Relaxed structures: Fm-3m Au(111) on P42/nmc HfO2(100)

10 cells of Au(111) on 4 of HfO2(100), with [1-21] along [001]; the film is strained by +2.3% and −1.9% in the plane and −0.3% along its normal. The learned potential PET-MAD placed the film on the substrate, for up to three pairs of terminations. DFT then relaxed up to 6 Å on each side of the interface, with the rest of the substrate held and the rest of the film rigid, and the same atoms of each slab alone.

The interface (Au50Hf44O88), relaxed in r2SCAN+rVV10:
182
Lattice="0 5.1523 0 -14.2569 0 0 0 0 43.2" pbc="T T F"
O -12.475 0.911 6.509
O -8.911 0.911 6.509
O -5.346 0.911 6.509
O -1.782 0.911 6.509
O -12.476 3.343 6.575
O -8.912 3.343 6.575
O -5.348 3.343 6.575
O -1.783 3.343 6.575
Hf -10.693 2.046 6.849
Hf -7.129 2.046 6.849
Hf -3.565 2.046 6.849
Hf -0.001 2.046 6.849
Hf -12.475 4.676 8.114
Hf -8.91 4.676 8.114
Hf -5.346 4.676 8.114
Hf -1.782 4.676 8.114
O -10.692 0.693 8.361
O -7.127 0.693 8.361
O -3.563 0.693 8.361
O 0.001 0.693 8.361
O -10.694 3.313 8.408
O -7.129 3.313 8.408
O -3.565 3.313 8.408
O -0.001 3.313 8.408
O -12.476 4.135 10.174
O -8.912 4.135 10.174
O -5.348 4.135 10.174
O -1.784 4.135 10.174
O -12.474 1.568 10.331
O -8.91 1.568 10.331
O -5.346 1.568 10.331
O -1.782 1.568 10.331
Hf -14.255 2.522 10.341
Hf -10.691 2.522 10.341
Hf -7.126 2.522 10.341
Hf -3.562 2.522 10.341
Hf -12.475 0 12.014
Hf -8.911 0 12.014
Hf -5.346 0 12.014
Hf -1.782 0 12.014
O -10.693 1.038 12.014
O -7.128 1.038 12.014
O -3.564 1.038 12.014
O 0 1.038 12.014
O -10.693 3.615 12.014
O -7.128 3.615 12.014
O -3.564 3.615 12.014
O 0 3.615 12.014
O -12.475 1.538 13.796
O -8.911 1.538 13.796
O -5.346 1.538 13.796
O -1.782 1.538 13.796
Hf -10.693 2.576 13.796
Hf -7.128 2.576 13.796
Hf -3.564 2.576 13.796
Hf 0 2.576 13.796
O -12.475 4.114 13.796
O -8.911 4.114 13.796
O -5.346 4.114 13.796
O -1.782 4.114 13.796
Hf -12.475 0 15.578
Hf -8.911 0 15.578
Hf -5.346 0 15.578
Hf -1.782 0 15.578
O -10.693 1.038 15.578
O -7.128 1.038 15.578
O -3.564 1.038 15.578
O 0 1.038 15.578
O -10.693 3.615 15.578
O -7.128 3.615 15.578
O -3.564 3.615 15.578
O 0 3.615 15.578
O -12.475 1.538 17.36
O -8.911 1.538 17.36
O -5.346 1.538 17.36
O -1.782 1.538 17.36
Hf -10.693 2.576 17.36
Hf -7.128 2.576 17.36
Hf -3.564 2.576 17.36
Hf 0 2.576 17.36
O -12.475 4.114 17.36
O -8.911 4.114 17.36
O -5.346 4.114 17.36
O -1.782 4.114 17.36
Hf -12.475 0 19.142
Hf -8.911 0 19.142
Hf -5.346 0 19.142
Hf -1.782 0 19.142
O -10.693 1.038 19.142
O -7.128 1.038 19.142
O -3.564 1.038 19.142
O 0 1.038 19.142
O -10.693 3.615 19.142
O -7.128 3.615 19.142
O -3.564 3.615 19.142
O 0 3.615 19.142
O -8.91 1.564 20.847
O -5.346 1.563 20.843
O -1.783 1.564 20.847
Hf -14.255 2.53 20.843
Hf -10.694 2.53 20.843
Hf -7.13 2.527 20.842
Hf -3.562 2.527 20.842
O -12.475 1.563 20.855
O -12.475 4.137 20.955
O -8.919 4.135 20.96
O -5.346 4.13 20.965
O -1.774 4.135 20.96
O -14.236 3.425 22.734
O -10.714 3.425 22.734
O -7.152 3.426 22.731
O -3.54 3.426 22.731
O -10.679 0.816 22.753
O -7.115 0.821 22.757
O -3.578 0.821 22.757
O -0.014 0.816 22.753
Hf -5.346 4.813 22.946
Hf -12.475 4.81 22.956
Hf -8.908 4.81 22.954
Hf -1.785 4.81 22.955
Hf -10.688 2.176 24.325
Hf -7.124 2.195 24.33
Hf -3.569 2.195 24.33
Hf -0.005 2.176 24.325
O -12.475 1.061 24.518
O -8.932 3.513 24.543
O -5.346 3.502 24.498
O -1.761 3.513 24.544
O -5.347 1.042 24.594
O -8.895 1.051 24.557
O -1.798 1.052 24.556
O -12.475 3.525 24.579
Au -12.479 3.681 27.029
Au -5.351 0.907 27.082
Au -8.179 0.974 27.1
Au -2.522 0.975 27.1
Au -13.924 1.081 27.14
Au -11.034 1.08 27.14
Au -6.79 3.503 27.116
Au -3.911 3.504 27.115
Au -9.641 3.614 27.059
Au -1.061 3.615 27.058
Au -13.899 4.472 29.423
Au -11.059 4.472 29.423
Au -12.479 1.917 29.474
Au -9.621 1.906 29.466
Au -6.772 1.861 29.454
Au -3.929 1.862 29.454
Au -1.08 1.906 29.466
Au -5.35 4.448 29.458
Au -8.209 4.464 29.453
Au -2.492 4.464 29.453
Au -12.479 0.213 31.786
Au -9.627 0.213 31.786
Au -6.776 0.213 31.786
Au -3.925 0.213 31.786
Au -1.073 0.213 31.786
Au -13.905 2.789 31.786
Au -11.053 2.789 31.786
Au -8.202 2.789 31.786
Au -5.35 2.789 31.786
Au -2.499 2.789 31.786
Au -13.904 1.087 34.149
Au -11.052 1.087 34.149
Au -8.201 1.087 34.149
Au -5.35 1.087 34.149
Au -2.498 1.087 34.149
Au -12.478 3.663 34.149
Au -9.627 3.663 34.149
Au -6.775 3.663 34.149
Au -3.924 3.663 34.149
Au -1.073 3.663 34.149
Au -12.477 1.955 36.568
Au -9.625 1.955 36.568
Au -6.774 1.955 36.568
Au -3.923 1.955 36.568
Au -1.071 1.955 36.568
Au -13.902 4.531 36.568
Au -11.051 4.531 36.568
Au -8.2 4.531 36.568
Au -5.348 4.531 36.568
Au -2.497 4.531 36.568

The strained slab of Fm-3m Au(111) alone (Au50), relaxed in r2SCAN+rVV10:
50
Lattice="0 5.1523 0 -14.2569 0 0 0 0 23.04" pbc="T T F"
Au -13.901 1.013 6.826
Au -11.05 1.016 6.827
Au -8.198 1.014 6.827
Au -5.347 1.008 6.827
Au -2.495 1.009 6.826
Au -12.476 3.591 6.827
Au -9.624 3.592 6.827
Au -6.773 3.586 6.827
Au -3.921 3.584 6.826
Au -1.07 3.587 6.826
Au -12.478 1.899 9.197
Au -9.626 1.9 9.197
Au -6.774 1.897 9.197
Au -3.923 1.896 9.196
Au -1.072 1.898 9.196
Au -13.903 4.475 9.197
Au -11.052 4.476 9.197
Au -8.2 4.475 9.196
Au -5.349 4.473 9.197
Au -2.498 4.473 9.197
Au -12.479 0.201 11.527
Au -9.628 0.201 11.527
Au -6.776 0.201 11.527
Au -3.925 0.201 11.527
Au -1.074 0.201 11.527
Au -13.905 2.777 11.527
Au -11.054 2.777 11.527
Au -8.202 2.777 11.527
Au -5.351 2.777 11.527
Au -2.499 2.777 11.527
Au -13.904 1.075 13.889
Au -11.053 1.075 13.889
Au -8.201 1.075 13.889
Au -5.35 1.075 13.889
Au -2.499 1.075 13.889
Au -12.478 3.651 13.889
Au -9.627 3.651 13.889
Au -6.776 3.651 13.889
Au -3.924 3.651 13.889
Au -1.073 3.651 13.889
Au -12.477 1.943 16.308
Au -9.626 1.943 16.308
Au -6.774 1.943 16.308
Au -3.923 1.943 16.308
Au -1.071 1.943 16.308
Au -13.903 4.519 16.308
Au -11.051 4.519 16.308
Au -8.2 4.519 16.308
Au -5.348 4.519 16.308
Au -2.497 4.519 16.308
